Relaxed surfaces of RbSe30Sc21 (C2/m)

Miller indices refer to the conventional cell with roughly a = 6.7 Å, b = 19.3 Å, c = 21.0 Å, beta = 89.6°. A slab's termination, or an adsorbate's site, needn't be the most stable one. Unless it was free, the lattice is the bulk crystal's, which may come from another functional.

A (152) slab (4 Rb, 84 Sc and 120 Se atoms), relaxed in r2SCAN with the first 114 atoms held:
208
Lattice="19.2691 0 0 7.8548 22.0611 0 0 0 31.3945" pbc="T T F"
Se 11.565 5.545 12.303
Se 3.906 5.565 12.333
Se 15.463 5.563 12.325
Se 19.257 5.525 12.379
Se 7.76 5.571 12.385
Se 5.871 15.491 12.635
Se 13.643 15.537 12.641
Se 9.725 15.497 12.687
Se 17.437 15.499 12.695
Se 21.335 15.516 12.717
Sc 17.421 7.34 12.922
Sc 5.829 7.359 12.916
Sc 9.698 7.367 12.941
Sc 11.735 17.425 13.206
Sc 15.522 17.47 13.18
Sc 19.373 17.54 13.24
Sc 23.203 17.527 13.201
Sc 7.858 17.492 13.251
Se 3.92 9.203 13.509
Se 7.777 9.205 13.515
Se 11.636 9.18 13.515
Se 15.493 9.219 13.502
Se 19.344 9.18 13.516
Se 9.813 19.136 13.834
Se 13.601 19.123 13.872
Se 17.441 19.148 13.867
Se 25.167 19.125 13.88
Se 21.304 19.153 13.883
Rb 0 0 14.104
Sc 5.869 11.038 14.128
Sc 9.732 11.043 14.142
Sc 13.562 11.031 14.104
Sc 17.392 11.018 14.065
Sc 21.255 11.023 14.079
Se 1.957 2.936 14.327
Se 5.82 2.908 14.324
Se 9.683 2.913 14.34
Se 13.523 2.938 14.335
Se 17.311 2.925 14.373
Se 11.631 12.842 14.706
Se 7.78 12.881 14.691
Se 15.488 12.881 14.692
Se 19.347 12.856 14.693
Se 23.204 12.858 14.698
Sc 3.92 4.534 15.006
Sc 7.75 4.521 14.967
Sc 11.602 4.591 15.027
Sc 15.389 4.637 15.001
Sc 19.266 4.569 14.956
Sc 9.703 14.721 15.285
Sc 17.426 14.694 15.266
Sc 21.295 14.702 15.291
Se 5.789 6.545 15.49
Se 9.687 6.562 15.512
Se 17.399 6.564 15.52
Se 13.481 6.524 15.566
Se 21.253 6.57 15.572
Se 7.867 16.537 15.828
Se 19.364 16.49 15.823
Se 11.661 16.498 15.882
Se 15.559 16.516 15.904
Se 23.218 16.496 15.875
Sc 11.645 8.34 16.109
Sc 3.922 8.366 16.128
Sc 19.323 8.358 16.103
Sc 25.228 18.424 16.393
Sc 9.746 18.469 16.367
Sc 13.598 18.539 16.428
Sc 17.428 18.527 16.388
Sc 21.351 18.492 16.439
Se 5.86 10.179 16.702
Se 9.717 10.218 16.689
Se 13.568 10.18 16.703
Se 17.413 10.203 16.696
Se 21.271 10.204 16.702
Se 23.307 20.135 17.021
Se 7.825 20.122 17.06
Se 11.665 20.147 17.054
Se 19.391 20.125 17.067
Se 15.528 20.152 17.07
Rb 13.493 0.999 17.291
Sc 7.786 12.03 17.291
Sc 11.616 12.018 17.252
Sc 15.479 12.022 17.266
Sc 19.362 12.038 17.315
Sc 23.225 12.042 17.33
Se 3.907 3.913 17.527
Se 7.747 3.938 17.522
Se 15.45 3.935 17.514
Se 19.313 3.908 17.512
Se 11.535 3.925 17.561
Se 5.855 13.842 17.893
Se 9.712 13.881 17.88
Se 13.571 13.856 17.88
Se 17.428 13.857 17.885
Se 21.273 13.88 17.878
Sc 13.49 5.568 18.143
Sc 1.975 5.521 18.154
Sc 17.414 5.533 18.193
Sc 5.826 5.591 18.215
Sc 9.613 5.636 18.189
Sc 11.65 15.694 18.453
Sc 15.519 15.702 18.479
Sc 23.196 15.72 18.472
Se 19.282 7.544 18.678
Se 3.911 7.562 18.699
Se 11.623 7.564 18.707
Se 7.705 7.523 18.753
Se 15.477 7.57 18.759
Se 13.588 17.49 19.01
Se 21.361 17.536 19.016
Se 9.783 17.515 19.091
Se 17.442 17.496 19.062
Se 25.154 17.498 19.07
Se 13.485 1.836 7.224
Se 1.955 1.655 7.338
Se 5.809 1.772 7.298
Se 9.548 1.597 7.391
Se 17.393 1.381 7.488
Sc 7.693 3.02 8.431
Sc 15.51 2.641 8.524
Sc 11.52 2.732 8.495
Sc 19.273 2.696 8.501
Sc 3.825 2.827 8.548
Rb 15.352 21.347 8.615
Se 17.273 4.703 9.122
Se 9.77 4.812 9.128
Se 1.909 4.777 9.223
Se 5.694 4.85 9.186
Se 13.53 4.795 9.202
Sc 3.746 6.391 9.882
Sc 11.603 6.415 9.898
Sc 15.515 6.377 9.896
Se 13.534 8.46 9.911
Se 21.357 8.612 9.887
Se 17.374 8.309 10.318
Se 9.761 8.361 10.327
Se 5.811 8.325 10.356
Se 7.719 2.037 10.899
Se 11.592 1.93 11.027
Sc 3.886 10.039 11.047
Se 15.437 1.917 11.083
Se 19.285 1.929 11.054
Se 3.843 1.953 11.059
Sc 7.774 10.012 11.062
Sc 15.459 10.01 11.068
Sc 19.4 9.997 11.062
Sc 11.679 10.072 11.106
Se 5.87 11.945 11.378
Se 9.66 11.873 11.436
Se 17.371 11.857 11.409
Se 13.599 11.908 11.45
Se 21.295 11.932 11.471
Sc 13.535 3.495 11.718
Sc 1.893 3.601 11.7
Sc 5.752 3.576 11.672
Sc 9.682 3.558 11.698
Sc 17.384 3.593 11.719
Sc 7.826 13.671 12.287
Sc 15.465 13.685 12.279
Sc 23.189 13.653 12.289
Sc 5.883 9.376 19.115
Sc 13.522 9.39 19.107
Sc 17.428 9.408 19.106
Sc 11.666 19.502 19.696
Sc 15.596 19.485 19.722
Sc 19.455 19.459 19.694
Sc 23.233 19.467 19.676
Sc 7.813 19.566 19.677
Se 19.322 11.128 19.923
Se 7.749 11.153 19.944
Se 15.478 11.115 20.017
Se 11.688 11.188 19.958
Se 23.246 11.204 19.986
Sc 9.669 12.988 20.289
Sc 13.574 13.049 20.332
Sc 17.462 13.021 20.348
Sc 5.889 13.051 20.327
Sc 21.218 13.063 20.332
Se 17.505 21.107 20.335
Se 21.332 21.131 20.34
Se 25.18 21.144 20.311
Se 9.756 21.131 20.368
Se 13.629 21.024 20.495
Se 15.537 14.735 21.038
Se 11.587 14.699 21.067
Se 23.243 14.751 21.077
Se 19.26 14.448 21.507
Se 7.814 14.6 21.483
Sc 9.745 16.646 21.497
Sc 17.602 16.669 21.512
Sc 25.102 16.684 21.498
Se 15.654 18.211 22.208
Se 7.818 18.266 22.193
Se 19.439 18.283 22.171
Se 11.578 18.249 22.267
Se 23.345 18.358 22.272
Rb 5.996 1.713 22.779
Sc 17.523 20.234 22.847
Sc 9.828 20.329 22.9
Sc 21.344 20.364 22.893
Sc 25.107 20.42 22.87
Sc 13.655 20.041 22.964
Se 23.225 21.68 23.906
Se 11.8 21.464 24.003
Se 15.539 21.289 24.096
Se 19.393 21.405 24.057
Se 7.863 21.225 24.17
